Relaxed structures: Fm-3m Co2MnSn(100) on Fm-3m GdSb(100)

1 cell of Co2MnSn(100) on 1 of GdSb(100), with [01-1] along [011]; the film is strained by +4.9% and +4.9% in the plane and −5.4% along its normal. The learned potential PET-MAD placed the film on the substrate, for up to three pairs of terminations. DFT then relaxed up to 6 Å on each side of the interface, with the rest of the substrate held and the rest of the film rigid, and the same atoms of each slab alone.

The interface (8 Co, 4 Gd, 4 Mn, 4 Sb and 4 Sn atoms), relaxed in r2SCAN+rVV10:
24
Lattice="4.4039 0 0 0 4.4039 0 0 0 34.56" pbc="T T F"
Sb 4.401 0.007 6.822
Gd 2.198 2.21 7.066
Gd 0.002 0.006 9.973
Sb 2.201 2.208 10.052
Sb 0.003 0.003 13.039
Gd 2.205 2.205 13.103
Gd 0.008 4.401 16.061
Sb 2.21 2.199 16.46
Co 0.008 2.199 17.903
Co 2.21 4.401 17.903
Mn 2.21 2.198 19.339
Sn 0.009 4.4 19.364
Co 0.008 2.198 20.753
Co 2.211 4.4 20.753
Sn 2.211 2.198 22.174
Mn 0.009 4.4 22.186
Co 0.009 2.198 23.601
Co 2.211 4.4 23.601
Mn 2.211 2.198 25.005
Sn 0.009 4.4 25.005
Co 0.009 2.198 26.408
Co 2.211 4.4 26.408
Sn 2.211 2.198 27.811
Mn 0.009 4.4 27.811

The strained slab of Fm-3m Co2MnSn(100) alone (8 Co, 4 Mn and 4 Sn atoms), relaxed in r2SCAN+rVV10:
16
Lattice="4.4039 0 0 0 4.4039 0 0 0 23.04" pbc="T T F"
Co 0.01 2.198 6.469
Co 2.211 4.4 6.469
Sn 0.009 4.4 7.936
Mn 2.211 2.198 7.994
Co 0.009 2.198 9.38
Co 2.211 4.4 9.38
Sn 2.211 2.198 10.81
Mn 0.009 4.4 10.785
Co 0.009 2.198 12.222
Co 2.211 4.4 12.222
Mn 2.211 2.198 13.625
Sn 0.009 4.4 13.625
Co 0.009 2.198 15.028
Co 2.211 4.4 15.028
Sn 2.211 2.198 16.432
Mn 0.009 4.4 16.432
